Relaxed structures from a DFT study of an ordered monolayer of the thiol C10H5F17S (R-SH → RS* + ½ H2, R = 1H,1H,2H,2H-perfluorodecyl) on bare W(110)

They can include metastable forms, forms that only their symmetry keeps from distorting, and reference structures, such as a clean host or a free molecule. Many lattices were held, and may come from another functional. Learned potentials proposed many of the starting structures, and made any amorphous part.

A slab (10 C, 17 F, 4 H, 1 S and 16 W atoms), relaxed in rev-vdW-DF2 with the first 8 atoms held:
48
Lattice="-5.4756 0 0 -0.9126 -5.1624 0 0 0 42" pbc="T T F"
W -5.476 -3.872 1
W -2.738 -3.872 1
W -3.65 -1.291 1
W -0.913 -1.291 1
W -4.563 -2.581 3.235
W -1.825 -2.581 3.235
W -2.738 0 3.235
W 0 0 3.235
W -5.475 -3.871 5.503
W -2.737 -3.873 5.484
W -3.665 -1.305 5.476
W -0.909 -1.266 5.472
W -1.812 -2.561 7.674
W -4.6 -2.543 7.681
W -5.437 -0.023 7.723
W -2.79 -0.011 7.707
S -2.366 -4.12 9.405
H -5.966 -2.966 11.152
C -2.405 -4.001 11.254
H -3.127 -3.194 11.451
H -2.802 -4.956 11.625
C -1.023 -3.675 11.813
H -5.888 -4.588 11.903
F -1.715 -1.751 13.016
C -1.186 -3.024 13.177
F -4.496 -2.1 13.235
F -2.078 -3.746 13.936
C -5.34 -2.888 13.986
F -4.798 -4.139 14.09
F -0.483 -0.994 15.275
C -5.473 -2.262 15.421
F -3.245 -1.441 15.547
F -0.888 -3.015 16.127
C -4.144 -2.189 16.252
F -3.665 -3.458 16.402
F -4.788 -0.279 17.531
C -4.314 -1.549 17.681
F -2.09 -0.716 17.851
F -5.22 -2.295 18.379
C -2.996 -1.48 18.53
F -2.504 -2.744 18.677
F -4.566 -4.752 19.844
C -3.174 -0.862 19.96
F -0.935 -0.024 20.203
F -4.059 -1.62 20.67
C -1.869 -0.783 20.815
F -1.368 -2.015 21.046
F -2.174 -0.21 22.002

A slab (10 C, 17 F, 4 H, 1 S and 16 W atoms), relaxed in rev-vdW-DF2 with the first 8 atoms held:
48
Lattice="5.4756 0 0 -1.8252 5.1624 0 0 0 42" pbc="T T F"
W 0.913 1.291 1
W 3.65 1.291 1
W 0 3.872 1
W 2.738 3.872 1
W 0 0 3.235
W 2.738 0 3.235
W -0.913 2.581 3.235
W 1.825 2.581 3.235
W 0.922 1.282 5.446
W 3.652 1.29 5.508
W 0.001 3.871 5.509
W 2.735 3.874 5.488
W 0.031 0.01 7.709
W 2.7 0.031 7.746
W 1.826 2.55 7.7
W -0.873 2.553 7.657
S 2.325 4.147 9.425
C 2.347 3.965 11.275
H 0.094 0.48 11.354
H 2.945 3.052 11.42
H 1.31 3.769 11.581
C 4.794 0.005 11.982
H 4.033 0.763 12.226
F -0.728 3.92 12.942
C 3.624 4.677 13.263
F 1.305 1.445 13.563
F 2.762 3.841 13.933
C 0.42 0.641 14.243
F 4.786 1.381 14.55
F 0.442 4.688 15.233
C 1.099 0.15 15.573
F 2.235 2.195 16.025
F -1.554 4.41 16.17
C 1.421 1.278 16.62
F 0.25 1.885 16.975
F 3.299 0.149 17.576
C 2.124 0.752 17.928
F 3.294 2.774 18.42
F -0.514 4.992 18.516
C 2.446 1.868 18.987
F 1.284 2.503 19.329
F 4.276 0.695 19.993
C 3.11 1.335 20.304
F 2.267 0.453 20.912
F -1.141 3.331 20.861
C 3.455 2.438 21.36
F 2.343 3.092 21.763
F 4.014 1.833 22.432

A slab (10 C, 17 F, 4 H, 1 S and 16 W atoms), relaxed in rev-vdW-DF2 with the first 8 atoms held:
48
Lattice="-5.4756 0 0 -0.9126 -5.1624 0 0 0 42" pbc="T T F"
W -5.476 -3.872 1
W -2.738 -3.872 1
W -3.65 -1.291 1
W -0.913 -1.291 1
W -4.563 -2.581 3.235
W -1.825 -2.581 3.235
W -2.738 0 3.235
W 0 0 3.235
W -5.476 -3.868 5.499
W -2.739 -3.871 5.489
W -3.645 -1.305 5.486
W -0.899 -1.279 5.473
W -4.602 -2.58 7.697
W -1.783 -2.57 7.708
W -5.448 -0.045 7.661
W -2.739 -0.016 7.691
S -3.124 -3.54 9.475
H -4.079 -1.874 10.94
C -3.527 -2.802 11.153
H -1.533 -1.956 11.232
H -4.168 -3.528 11.672
C -2.211 -2.548 11.873
H -1.714 -3.502 12.116
F -2.916 -0.507 12.875
C -2.443 -1.781 13.162
F -0.275 -0.862 13.288
F -3.399 -2.412 13.921
C -1.152 -1.628 14.022
F -0.621 -2.88 14.174
F -2.737 -4.879 15.258
C -1.33 -0.978 15.438
F -4.592 -0.12 15.621
F -2.231 -1.726 16.135
C -5.496 -0.885 16.3
F -5 -2.147 16.454
F -1.634 -4.157 17.577
C -0.23 -0.259 17.729
F -4.41 -4.553 17.959
F -1.14 -1.022 18.402
C -4.407 -0.179 18.606
F -3.897 -1.437 18.746
F -6.035 -3.482 19.93
C -5.54 -4.749 20.04
F -3.325 -3.874 20.361
F -5.519 -0.368 20.715
C -4.26 -4.664 20.931
F -2.827 -0.728 21.149
F -4.609 -4.124 22.121

A slab (10 C, 17 F, 4 H, 1 S and 20 W atoms), relaxed in rev-vdW-DF2 with the first 10 atoms held:
52
Lattice="-6.3882 2.5812 0 -0.9126 -5.1624 0 0 0 42" pbc="T T F"
W -2.738 -3.872 1
W -6.388 -1.291 1
W -3.65 -1.291 1
W -0.913 -1.291 1
W -4.563 1.291 1
W -4.563 -2.581 3.235
W -1.825 -2.581 3.235
W -5.476 0 3.235
W -2.738 0 3.235
W 0 0 3.235
W -2.739 -3.864 5.497
W -6.399 -1.307 5.47
W -3.652 -1.267 5.473
W -0.912 -1.299 5.498
W -4.563 1.289 5.492
W -0.958 -5.115 7.679
W -4.572 -2.564 7.673
W -1.817 -2.571 7.675
W -5.516 -0.017 7.71
W -2.695 -0.032 7.707
S -4.079 0.984 9.431
H -3.497 -3.854 11.244
C -3.617 0.929 11.233
H -5.755 -2.453 11.547
H -3.613 -0.129 11.536
F -6.596 0.72 11.542
C -4.526 1.803 12.094
C -5.762 1.071 12.583
F -1.584 -4.72 12.935
H -4.881 -3.025 12.983
F -5.396 -0.111 13.212
F -2.297 -1.766 13.361
C -0.195 -0.658 13.604
C -1.399 -1.366 14.317
F -6.626 -2.815 14.572
F -2.741 0.57 14.664
F -0.933 -2.466 14.973
F -4.194 -1.707 15.308
C -2.162 -0.459 15.357
C -3.277 -1.201 16.183
F -1.264 0.055 16.243
F -4.525 0.805 16.574
F -2.706 -2.231 16.872
F -6.145 -1.372 17.083
C -4.019 -0.284 17.225
C -5.202 -0.979 17.983
F -3.111 0.135 18.155
F -6.452 1.026 18.458
F -4.731 -2.077 18.645
C -5.927 -0.076 19.038
F -6.934 -0.795 19.584
F -5.084 0.304 20.021

A slab (10 C, 17 F, 4 H, 1 S and 20 W atoms), relaxed in rev-vdW-DF2 with the first 10 atoms held:
52
Lattice="-6.3882 2.5812 0 -0.9126 -5.1624 0 0 0 42" pbc="T T F"
W -2.738 -3.872 1
W -6.388 -1.291 1
W -3.65 -1.291 1
W -0.913 -1.291 1
W -4.563 1.291 1
W -4.563 -2.581 3.235
W -1.825 -2.581 3.235
W -5.476 0 3.235
W -2.738 0 3.235
W 0 0 3.235
W -2.723 -3.85 5.466
W -6.387 -1.297 5.501
W -3.654 -1.289 5.491
W -0.91 -1.281 5.505
W -4.565 1.264 5.477
W -4.563 -2.607 7.671
W -1.785 -2.633 7.686
W -5.523 0.041 7.732
W -2.696 0.013 7.701
W -0.009 -0.008 7.683
S -4.077 -0.994 9.414
H -1.681 -0.732 10.953
H -2.228 -2.387 11.33
C -3.824 -0.905 11.253
H -4.028 0.143 11.522
C -2.39 -1.319 11.563
H -4.578 -1.563 11.71
F -6.13 1.597 12.566
C -2.08 -1.091 13.027
F -0.573 -2.881 13.348
F -2.21 0.255 13.335
C -0.646 -1.521 13.455
F -2.972 -1.796 13.808
F -4.672 0.18 14.672
F -7.066 -2.362 14.787
C -0.239 -1.052 14.904
C -5.537 0.658 15.615
F -1.339 -1.036 15.704
F -4.705 -2.945 16.03
F -6.158 -0.383 16.235
C -4.704 1.445 16.687
F -3.51 -0.598 17.023
F -6.457 -2.914 17.403
F -2.671 -3.741 17.492
C -3.957 0.499 17.698
C -3.648 -3.996 18.41
F -4.85 0.097 18.649
F -4.065 -2.819 18.966
F -1.677 -0.889 19.063
C -2.077 0.311 19.543
F -1.905 -4.185 20.002
F -2.928 0.113 20.57

A slab (10 C, 17 F, 4 H, 1 S and 20 W atoms), relaxed in rev-vdW-DF2 with the first 10 atoms held:
52
Lattice="-6.3882 2.5812 0 -0.9126 -5.1624 0 0 0 42" pbc="T T F"
W -2.738 -3.872 1
W -6.388 -1.291 1
W -3.65 -1.291 1
W -0.913 -1.291 1
W -4.563 1.291 1
W -4.563 -2.581 3.235
W -1.825 -2.581 3.235
W -5.476 0 3.235
W -2.738 0 3.235
W 0 0 3.235
W -2.737 -3.874 5.494
W -6.39 -1.282 5.495
W -3.66 -1.307 5.471
W -0.915 -1.267 5.474
W -4.562 1.283 5.498
W -1.829 -2.565 7.677
W -4.607 -2.536 7.676
W -5.469 0.009 7.672
W -2.778 -0.018 7.714
W -6.35 2.548 7.707
S -2.271 -4.172 9.439
H -6.296 -0.844 10.772
C -1.865 -4.263 11.255
H -6.267 -2.557 11.254
C -6.745 -1.586 11.459
H -1.373 -0.051 11.616
H -2.41 -3.422 11.711
F -4.195 -0.521 12.451
C -6.442 -1.148 12.88
F -6.78 0.19 13.036
F -4.596 -2.624 13.051
C -4.944 -1.315 13.287
F -0.818 -4.446 13.771
F -2.319 -0.401 14.392
C -4.604 -0.963 14.779
F -2.79 -2.493 14.983
F -4.923 0.351 14.982
C -3.105 -1.181 15.193
F -5.377 -1.741 15.588
F -0.485 -0.333 16.368
C -2.796 -0.824 16.696
F -1.026 -2.413 16.938
F -3.067 0.502 16.883
C -1.314 -1.092 17.14
F -3.614 -1.565 17.496
F -5.997 -2.763 18.407
C -1.02 -0.763 18.646
F -2.228 -4.615 18.89
F -5.549 0.307 18.897
C -5.924 1.591 19.088
F -1.801 -1.551 19.44
F -5.826 1.879 20.405

A slab (10 C, 17 F, 4 H, 1 S and 24 W atoms), relaxed in rev-vdW-DF2 with the first 12 atoms held:
56
Lattice="-8.2133 0 0 -0.9126 -5.1624 0 0 0 42" pbc="T T F"
W -8.213 -3.872 1
W -5.476 -3.872 1
W -2.738 -3.872 1
W -6.388 -1.291 1
W -3.65 -1.291 1
W -0.913 -1.291 1
W -7.301 -2.581 3.235
W -4.563 -2.581 3.235
W -1.825 -2.581 3.235
W -5.476 0 3.235
W -2.738 0 3.235
W 0 0 3.235
W -8.224 -3.888 5.471
W -2.741 -3.874 5.497
W -5.476 -3.842 5.472
W -6.387 -1.29 5.49
W -3.653 -1.28 5.495
W -0.912 -1.308 5.491
W -6.397 -5.143 7.672
W -0.954 -5.127 7.671
W -7.344 -2.595 7.708
W -4.509 -2.612 7.717
W -1.831 -2.562 7.684
W -2.738 -0.004 7.669
S -5.921 -1.587 9.418
H -7.98 -4.871 11.106
C -5.712 -1.419 11.261
F -0.373 -1.93 11.364
H -4.694 -1.018 11.368
H -5.749 -2.431 11.691
C -6.752 -0.466 11.85
F -2.304 -4.689 11.975
C -7.973 -1.203 12.364
H -7.229 -5.082 12.701
F -2.589 -1.85 13.043
C -0.824 -0.244 12.993
F -4.618 -4.534 13.348
F -7.586 -2.119 13.329
F -1.074 -4.536 13.82
C -1.956 -0.928 13.834
C -3.955 -5.105 14.405
F -4.818 -1.519 14.581
F -1.377 -1.567 14.889
F -6.64 -4.056 15.013
F -3.328 -4.123 15.113
C -4.112 -0.624 15.341
C -6.04 -4.783 16.002
F -6.978 -1.138 16.062
F -3.478 -1.292 16.343
F -8.815 -3.726 16.604
F -5.348 -3.935 16.817
C -6.251 -0.301 16.858
C -8.176 -4.474 17.529
F -5.674 -1.027 17.858
F -8.182 -0.045 18.199
F -7.553 -3.655 18.403

A slab (10 C, 17 F, 4 H, 1 S and 24 W atoms), relaxed in rev-vdW-DF2 with the first 12 atoms held:
56
Lattice="0 7.7436 0 -5.4756 0 0 0 0 42" pbc="T T F"
W -4.563 1.291 1
W -1.825 1.291 1
W -2.738 3.872 1
W 0 3.872 1
W -3.65 6.453 1
W -0.913 6.453 1
W -2.738 0 3.235
W 0 0 3.235
W -3.65 2.581 3.235
W -0.913 2.581 3.235
W -4.563 5.162 3.235
W -1.825 5.162 3.235
W -4.554 1.3 5.471
W -1.811 1.285 5.498
W -2.756 3.87 5.472
W -0.02 3.876 5.494
W -3.65 6.456 5.504
W -0.913 6.452 5.494
W -5.462 0.025 7.714
W -2.765 0.032 7.666
W -3.661 2.589 7.653
W -0.923 2.568 7.656
W -4.533 5.142 7.691
W -1.868 5.153 7.719
S -0.47 6.132 9.479
H -4.523 3.799 10.38
C -5.262 5.681 11.168
H -4.319 6.243 11.23
H -0.551 3.649 11.33
C -5.06 4.177 11.273
F -3.134 1.894 11.649
H -0.507 6.067 11.903
F -2.981 4.435 12.401
F -5.179 1.638 12.475
C -4.229 3.828 12.487
C -3.983 2.289 12.651
F -2.047 0.055 13.244
F -4.823 4.303 13.636
F -4.107 7.333 13.929
C -3.4 1.863 14.043
C -2.999 0.35 14.181
F -2.291 2.625 14.296
F -1.413 5.695 14.828
F -4.352 2.127 14.981
C -2.421 7.718 15.601
F -1.221 0.612 15.738
F -3.418 5.558 15.779
C -2.205 6.18 15.831
F -0.439 3.789 16.531
F -3.274 0.423 16.566
C -1.544 5.816 17.205
F -0.328 6.427 17.305
F -2.464 3.592 17.368
C -1.306 4.286 17.437
F -2.349 6.259 18.213
F -0.78 4.125 18.672

A slab (10 C, 17 F, 4 H, 1 S and 24 W atoms), relaxed in rev-vdW-DF2 with the first 12 atoms held:
56
Lattice="-8.2133 0 0 -0.9126 -5.1624 0 0 0 42" pbc="T T F"
W -8.213 -3.872 1
W -5.476 -3.872 1
W -2.738 -3.872 1
W -6.388 -1.291 1
W -3.65 -1.291 1
W -0.913 -1.291 1
W -7.301 -2.581 3.235
W -4.563 -2.581 3.235
W -1.825 -2.581 3.235
W -5.476 0 3.235
W -2.738 0 3.235
W 0 0 3.235
W -8.213 -3.879 5.491
W -5.478 -3.872 5.494
W -2.738 -3.855 5.489
W -6.381 -1.312 5.485
W -3.638 -1.274 5.468
W -0.908 -1.289 5.496
W -0.915 -5.16 7.662
W -7.346 -2.559 7.713
W -4.526 -2.578 7.707
W -1.82 -2.6 7.679
W -5.471 -0.019 7.681
W -2.705 -0.04 7.668
S -5.917 -3.507 9.463
H -7.427 -1.436 10.747
C -5.9 -2.915 11.249
F -0.633 -3.582 11.295
H -4.951 -2.364 11.298
C -7.067 -2.009 11.624
F -1.675 -1.113 11.813
H -5.822 -3.814 11.878
C -8.234 -2.768 12.226
H -6.723 -1.278 12.374
C -1.1 -1.813 12.84
F -2.88 -3.402 12.902
F -7.785 -3.602 13.238
F -3.968 -0.918 13.227
C -2.228 -2.491 13.691
F -0.444 -0.926 13.657
C -3.3 -1.495 14.277
F -5.059 -3.089 14.497
F -1.648 -3.143 14.738
F -6.005 -0.47 14.864
F -2.659 -0.519 14.98
C -4.361 -2.166 15.229
C -5.389 -1.162 15.867
F -7.247 -2.667 15.958
F -3.712 -2.799 16.245
F -8.129 -0.073 16.519
C -6.501 -1.836 16.743
F -4.706 -0.283 16.659
C -7.495 -0.84 17.431
F -5.915 -2.568 17.734
F -8.419 -1.567 18.101
F -6.854 -0.04 18.31
